Relaxed point defects in NiC4O4 (Pa-3)

Each is one defect in a periodic cell, named by the atoms that it adds and removes. Nearby atoms may have rearranged, and its site needn't be the most stable one. Unless it was free, the lattice is the bulk crystal's, which may come from another functional.

C in place of one O atom (C33Ni8O31, charge +1, atomic moments summing to 0.9 μB), loosely relaxed in r2SCAN+rVV10:
72
Lattice="10.3817 0 0 0 10.3817 0 0 0 10.3817" pbc="T T T"
C 3.012 5.405 0.093
C 5.014 7.542 0.135
O 7.432 0.509 0.35
C 0.401 2.544 0.31
O 8.209 5.824 0.322
C 2.337 0.498 0.392
O 0.531 7.503 0.444
O 4.708 2.429 0.67
Ni 4.013 6.454 1.151
Ni 1.234 1.461 1.526
O 0.541 5.081 1.971
O 4.708 9.976 2.142
C 5.065 5.468 2.216
C 2.938 7.469 2.167
C 0.182 0.158 2.273
O 7.379 8.07 2.326
O 8.312 2.886 2.352
C 5.401 0.223 2.808
C 10.239 5.561 2.758
O 2.25 8.121 2.818
O 9.889 9.81 2.834
C 7.575 2.218 2.931
O 5.741 4.834 2.897
C 1.396 2.424 3.04
C 8.067 7.415 2.967
Ni 6.456 1.196 3.887
Ni 9.176 6.382 3.945
C 1.105 2.904 4.198
O 2.199 0.123 4.723
O 3.245 5.932 4.703
C 7.408 0.072 4.912
C 5.422 2.263 4.883
C 8.141 5.271 4.91
O 5.81 7.399 4.902
C 10.14 7.443 5.022
C 0.109 2.56 5.078
C 2.533 5.188 5.187
O 9.509 2.025 5.433
C 2.932 9.963 5.423
O 4.743 2.949 5.508
O 7.467 4.588 5.54
C 5.129 8.053 5.554
O 8.023 9.727 5.554
O 0.384 8.117 5.711
Ni 1.363 3.925 5.838
Ni 4.024 9.08 6.526
C 0.231 4.821 6.974
C 2.285 2.877 7.051
O 0.564 0.428 7.422
O 4.698 5.459 7.367
O 7.56 7.331 7.517
C 2.978 8.051 7.553
C 4.97 10.21 7.55
O 8.178 2.106 7.838
O 9.98 5.36 7.754
O 2.856 2.336 7.876
C 5.388 4.899 8.096
C 8.187 8.068 8.134
C 10.241 10.176 8.071
O 5.564 0.557 8.21
O 2.274 7.396 8.182
C 7.482 2.854 8.359
Ni 9.201 9.173 9.126
Ni 6.424 3.998 9.246
O 2.394 4.734 9.774
O 10.205 3.19 9.949
O 5.643 8.246 9.863
O 2.96 10.257 10.05
C 7.494 5.117 10.148
C 8.115 10.213 10.104
C 10.234 8.156 10.17
C 5.384 3.04 10.35

C in place of one O atom (C33Ni8O31, charge -1, atomic moments summing to 0.7 μB), loosely relaxed in r2SCAN+rVV10:
72
Lattice="10.3817 0 0 0 10.3817 0 0 0 10.3817" pbc="T T T"
C 2.323 0.238 0.223
C 2.903 5.358 0.23
C 4.963 7.447 0.191
O 7.507 0.588 0.333
C 0.206 2.342 0.311
O 8.132 5.741 0.388
O 0.442 7.583 0.415
O 4.802 2.242 0.466
Ni 1.286 1.267 1.268
Ni 3.94 6.416 1.253
C 0.243 0.184 2.231
O 8.029 3.038 2.21
O 4.674 9.96 2.223
C 2.337 2.268 2.31
O 0.547 4.814 2.265
C 4.999 5.433 2.313
C 2.907 7.43 2.311
O 7.429 8.129 2.282
O 9.948 9.87 2.845
C 5.352 0.236 2.877
C 7.398 2.329 2.857
C 10.223 5.436 2.924
C 8.111 7.47 2.931
O 3.027 2.905 2.973
O 5.672 4.819 3.013
O 2.252 8.059 3.014
Ni 6.423 1.242 3.897
Ni 9.149 6.429 3.958
O 9.857 2.101 4.5
O 2.181 0.444 4.742
O 5.551 7.465 4.748
C 7.524 0.176 4.83
C 5.457 2.247 5.029
O 2.979 5.33 5.008
C 8.093 5.4 4.977
C 10.169 7.459 5.019
C 0.07 2.723 5.271
C 4.909 8.128 5.434
O 8.242 9.874 5.404
C 2.839 10.188 5.435
C 2.29 4.626 5.611
O 7.4 4.752 5.622
O 0.446 8.111 5.693
O 4.872 2.902 5.766
Ni 1.008 3.671 6.429
Ni 3.884 9.165 6.472
O 7.697 7.634 7.335
O 8.014 2.258 7.352
O 4.714 5.688 7.459
C 2.863 8.108 7.515
C 4.928 10.183 7.521
C 1.756 2.147 7.584
C 0.117 4.706 7.563
C 0.908 1.093 7.841
O 2.906 2.38 7.926
C 8.368 8.346 7.951
C 7.422 2.932 8.066
C 5.378 5.014 8.11
C 0.082 0.231 8.202
O 5.615 0.435 8.187
O 9.902 5.429 8.237
O 2.232 7.406 8.166
Ni 9.31 9.386 9.041
Ni 6.431 3.987 9.131
O 5.618 8.087 9.88
O 2.233 4.679 9.975
O 3.01 9.913 10.016
O 9.87 3.042 10.134
C 7.476 5.048 10.131
C 10.272 8.303 10.078
C 8.219 10.345 10.051
C 5.434 2.931 10.18

C in place of one O atom (C33Ni8O31, charge -3, atomic moments summing to 0.6 μB), loosely relaxed in r2SCAN+rVV10:
72
Lattice="10.3817 0 0 0 10.3817 0 0 0 10.3817" pbc="T T T"
O 4.933 1.987 0.177
C 2.862 5.011 0.158
C 2.434 0.458 0.349
O 7.554 0.612 0.354
C 0.428 2.497 0.429
C 4.951 6.944 0.391
O 8.101 5.716 0.469
O 0.376 7.452 0.579
Ni 3.788 5.981 1.288
Ni 1.577 1.572 1.423
O 7.995 3.067 2.233
O 0.362 4.866 2.215
O 7.54 8.315 2.249
O 4.59 9.686 2.172
C 2.854 2.74 2.265
C 2.875 7.023 2.366
C 0.597 0.557 2.503
C 4.581 4.627 2.53
C 5.2 0.13 2.717
C 7.215 2.39 2.769
C 3.874 3.309 2.877
C 10.096 5.492 2.922
C 8.105 7.596 2.94
O 10.282 10.187 3.047
O 5.656 4.853 3.09
O 2.256 7.73 3.058
Ni 6.092 1.34 3.626
Ni 9.063 6.499 3.996
C 4.597 2.577 4.053
O 9.825 2.379 4.653
O 5.61 7.53 4.665
O 2.195 0.466 4.949
C 6.961 0.548 4.931
C 7.988 5.391 4.92
O 3.025 5.782 5.032
C 10.075 7.486 5.082
O 4.204 2.796 5.195
C 0.161 2.976 5.32
C 4.965 8.135 5.393
O 7.35 4.672 5.544
C 2.33 5.006 5.511
C 2.91 10.186 5.551
O 7.626 10.301 5.664
O 0.335 8.135 5.784
Ni 1.216 3.917 6.418
Ni 3.971 9.112 6.526
C 2.318 2.817 7.325
O 4.754 5.557 7.392
O 7.449 7.478 7.422
O 0.54 0.408 7.46
O 8.379 2.294 7.505
C 0.22 4.906 7.518
C 5.067 10.096 7.543
C 2.951 8.064 7.561
O 3.051 2.137 7.886
C 5.462 4.934 8.047
C 7.658 2.96 8.103
C 8.115 8.123 8.1
C 10.245 10.132 8.113
O 5.783 0.336 8.192
O 9.957 5.573 8.203
O 2.277 7.402 8.215
Ni 6.543 3.956 9.083
Ni 9.171 9.131 9.137
O 2.303 4.445 9.685
C 5.534 2.799 10.025
O 2.886 10.071 9.989
O 10.02 2.958 10.096
O 5.607 7.64 10.097
C 8.18 10.245 10.138
C 7.48 5.019 10.182
C 10.148 8.098 10.237

O in place of one C atom (C31Ni8O33, charge +2), loosely relaxed in r2SCAN+rVV10:
72
Lattice="10.3817 0 0 0 10.3817 0 0 0 10.3817" pbc="T T T"
C 2.159 0.11 0.04
O 10.255 2.42 0.004
O 9.514 3.411 0.062
C 2.917 5.336 0.208
C 5.008 7.442 0.171
O 7.417 0.433 0.43
O 4.766 2.172 0.444
O 8.025 5.928 0.485
O 0.463 7.289 0.458
Ni 0.955 1.286 0.838
Ni 3.976 6.389 1.209
C 2.056 2.341 1.881
C 0.009 0.242 2.066
O 4.689 9.965 2.134
O 0.407 4.667 2.221
C 2.928 7.436 2.226
C 5.004 5.359 2.273
O 8.042 2.787 2.367
O 7.529 8.179 2.403
O 2.763 2.847 2.615
C 5.312 0.147 2.913
C 10.176 5.339 2.923
O 2.255 8.113 2.864
O 9.921 9.988 2.883
C 7.368 2.15 3.04
O 5.635 4.693 2.963
C 8.175 7.464 3.026
Ni 9.202 6.37 4.022
Ni 6.319 1.108 4.077
O 2.205 0.454 4.562
O 9.993 2.182 4.67
O 5.672 7.329 4.705
O 2.996 5.678 4.829
C 8.127 5.33 5.031
C 10.239 7.436 5.04
C 7.475 0.107 5.063
C 5.33 2.262 5.078
C 2.945 10.254 5.218
C 0.218 2.882 5.348
C 5.077 8.111 5.291
C 2.295 5.009 5.442
O 7.432 4.658 5.649
O 8.253 9.881 5.642
O 4.731 3.031 5.679
O 0.503 8.151 5.663
Ni 4.072 9.278 6.261
Ni 1.202 3.949 6.419
C 3.054 8.203 7.31
O 0.54 0.392 7.351
O 4.866 5.571 7.444
C 5.075 10.261 7.415
O 8.27 2.263 7.529
C 2.256 2.92 7.455
C 0.172 4.917 7.536
O 7.574 7.466 7.496
O 2.424 7.52 7.979
O 2.913 2.259 8.126
C 5.518 4.93 8.13
C 10.292 10.159 8.086
O 5.682 0.463 8.193
C 7.614 2.922 8.199
C 8.238 8.129 8.152
O 9.903 5.495 8.285
Ni 6.549 3.941 9.248
Ni 9.272 9.177 9.205
O 5.649 8.129 9.892
O 2.217 4.65 9.989
O 2.935 9.778 9.994
C 5.48 2.855 10.244
C 10.247 8.037 10.208
C 8.152 10.182 10.2
C 7.437 5.153 10.263

O in place of one C atom (C31Ni8O33, charge -2), loosely relaxed in r2SCAN+rVV10:
72
Lattice="10.3817 0 0 0 10.3817 0 0 0 10.3817" pbc="T T T"
C 0.301 2.387 0.155
C 2.635 5.123 0.189
C 2.529 0.606 0.343
O 8.111 5.743 0.334
O 5.026 2.034 0.407
O 7.54 0.534 0.479
C 4.925 6.875 0.462
O 0.426 7.578 0.61
Ni 1.479 1.684 1.26
Ni 3.718 5.93 1.326
O 0.062 4.853 1.941
O 2.272 3.325 2.079
O 8.016 2.978 2.198
O 7.498 8.38 2.27
O 4.619 9.909 2.347
C 0.599 0.642 2.396
C 4.403 4.417 2.401
C 2.902 7.018 2.425
O 3.631 3.281 2.632
C 9.951 5.488 2.753
O 10.301 10.193 2.847
C 7.37 2.308 2.868
C 8.098 7.656 2.927
C 5.314 0.209 2.954
O 5.511 4.336 2.952
O 2.366 7.775 3.132
Ni 6.41 1.223 3.947
Ni 9.053 6.524 3.929
O 9.911 2.366 4.569
O 5.56 7.484 4.673
C 7.498 0.199 4.903
O 2.354 0.622 4.899
C 7.966 5.476 4.89
C 5.41 2.296 4.991
O 3.152 5.639 4.984
C 10.149 7.453 4.991
C 0.209 2.973 5.266
C 4.924 8.109 5.394
O 7.291 4.791 5.517
C 2.377 4.969 5.493
O 8.2 9.903 5.519
C 2.974 10.266 5.521
O 4.794 2.939 5.716
O 0.45 8.061 5.688
Ni 1.219 3.935 6.392
Ni 3.97 9.147 6.51
O 8.117 2.308 7.263
O 0.455 0.389 7.353
C 2.234 2.859 7.405
C 0.154 4.938 7.418
O 7.382 7.467 7.532
O 4.608 5.617 7.561
C 2.898 8.156 7.559
C 5.081 10.074 7.557
O 2.927 2.185 8.024
C 7.483 2.955 7.973
C 5.336 4.951 8.149
O 9.844 5.589 8.066
C 10.181 10.144 8.058
O 5.81 0.282 8.222
O 2.199 7.539 8.227
C 8.078 8.12 8.173
Ni 6.477 3.933 9.072
Ni 9.155 9.164 9.146
O 1.964 4.658 9.743
O 9.877 2.695 9.759
C 5.567 2.806 10.14
C 7.481 5.016 10.09
O 2.994 10.164 10.05
O 5.59 7.602 10.213
C 10.18 8.181 10.25
C 8.171 10.237 10.186

O in place of one C atom (C31Ni8O33, charge +1, atomic moments summing to 2.7 μB), loosely relaxed in r2SCAN+rVV10:
72
Lattice="10.3817 0 0 0 10.3817 0 0 0 10.3817" pbc="T T T"
C 5.027 7.42 0.211
C 2.917 5.326 0.267
O 7.353 0.56 0.408
O 4.69 2.27 0.422
O 8.103 5.756 0.398
O 0.45 7.232 0.514
Ni 0.945 0.872 0.838
Ni 3.944 6.424 1.247
C 1.979 2.019 1.905
C 10.227 0.178 2.133
C 2.908 7.498 2.245
O 7.473 8.135 2.227
O 4.667 10.045 2.199
O 8.107 2.963 2.329
C 4.967 5.407 2.324
O 0.509 4.692 2.364
O 2.639 2.625 2.606
C 5.351 0.254 2.911
C 8.112 7.461 2.903
O 2.222 8.186 2.859
C 7.44 2.291 2.98
O 5.602 4.741 3.01
C 10.205 5.379 2.979
O 9.693 10.091 3.026
Ni 6.4 1.233 3.985
Ni 9.137 6.433 3.957
O 2.275 0.419 4.641
O 10.024 2.257 4.678
O 5.635 7.382 4.688
O 2.94 5.685 4.796
C 7.424 0.204 5.036
C 5.377 2.281 5.023
C 8.094 5.381 4.973
C 10.116 7.481 5.029
C 4.985 8.07 5.337
C 2.942 10.156 5.32
C 0.259 2.92 5.386
C 2.288 5.007 5.455
O 7.441 4.694 5.621
O 4.733 2.972 5.674
O 0.356 8.153 5.725
O 8.097 9.943 5.711
Ni 3.965 9.125 6.369
Ni 1.256 3.942 6.472
O 0.558 0.39 7.269
O 4.803 5.619 7.39
C 2.939 8.087 7.407
C 5.052 10.106 7.403
C 2.293 2.897 7.496
C 0.222 4.973 7.511
O 8.254 2.221 7.557
O 7.694 7.64 7.669
O 5.76 0.317 8.088
C 5.45 4.955 8.065
O 2.279 7.434 8.085
C 0.008 10.258 8.127
O 2.94 2.211 8.153
C 7.547 2.891 8.167
O 9.953 5.633 8.192
C 8.354 8.298 8.324
Ni 6.466 3.939 9.145
Ni 9.428 9.356 9.385
O 3.175 9.843 9.842
O 0.065 2.216 9.925
O 5.716 8.063 9.935
O 2.246 4.607 10.054
C 5.391 2.918 10.162
C 7.455 5.037 10.161
C 2.278 0.023 10.266
O 9.85 3.229 10.327
C 10.321 8.09 10.342
C 8.188 10.35 10.281

O in place of one C atom (C31Ni8O33, charge -1, atomic moments summing to 0.7 μB), loosely relaxed in r2SCAN+rVV10:
72
Lattice="10.3817 0 0 0 10.3817 0 0 0 10.3817" pbc="T T T"
C 2.51 0.421 0.189
C 4.837 6.919 0.227
O 5.052 1.908 0.36
O 8.088 5.631 0.387
O 7.629 0.518 0.509
C 2.671 4.646 0.619
O 0.368 7.39 0.551
Ni 1.487 1.62 1.007
Ni 3.722 6.039 1.322
O 2.706 3.397 1.364
O 7.957 3.053 2.218
O 7.493 8.279 2.19
C 2.82 7.189 2.347
O 4.65 9.898 2.329
C 0.678 0.808 2.362
O 3.702 3.439 2.435
O 0.265 4.642 2.351
C 4.407 4.669 2.419
C 5.339 0.197 2.944
C 7.351 2.345 2.886
C 8.097 7.588 2.879
O 0.016 0.093 2.986
C 10.035 5.392 2.965
O 2.239 7.939 3.008
O 5.343 4.683 3.192
Ni 6.409 1.236 3.943
Ni 9.049 6.516 3.958
O 5.541 7.506 4.625
O 9.87 2.432 4.733
C 7.522 0.202 4.886
O 2.385 0.695 4.909
C 5.411 2.25 5.037
C 7.935 5.521 4.95
O 2.934 5.776 4.96
C 10.111 7.505 5.004
C 0.174 3.016 5.446
C 4.909 8.123 5.356
O 8.225 9.908 5.497
C 2.977 10.306 5.521
O 7.255 4.855 5.591
C 2.262 5.065 5.56
O 0.415 8.132 5.681
O 4.777 2.881 5.756
Ni 1.215 3.986 6.531
Ni 3.953 9.147 6.48
O 8.065 2.263 7.218
O 0.52 0.383 7.392
C 2.287 2.933 7.517
O 4.582 5.536 7.51
O 7.414 7.496 7.457
C 2.881 8.124 7.503
C 5.081 10.034 7.547
C 0.174 4.981 7.597
C 7.449 2.913 7.939
O 3.005 2.262 8.109
C 5.306 4.893 8.126
C 8.104 8.13 8.122
C 10.241 10.121 8.077
O 5.823 0.213 8.223
O 9.863 5.623 8.25
O 2.194 7.484 8.161
Ni 6.447 3.879 9.066
Ni 9.191 9.132 9.139
O 9.796 2.737 9.664
O 5.513 7.572 9.93
O 2.989 9.909 10.018
C 5.57 2.704 10.099
O 1.913 4.597 10.06
C 7.46 4.938 10.103
C 10.167 8.063 10.21
C 8.231 10.209 10.2
C 0.278 2.389 10.347
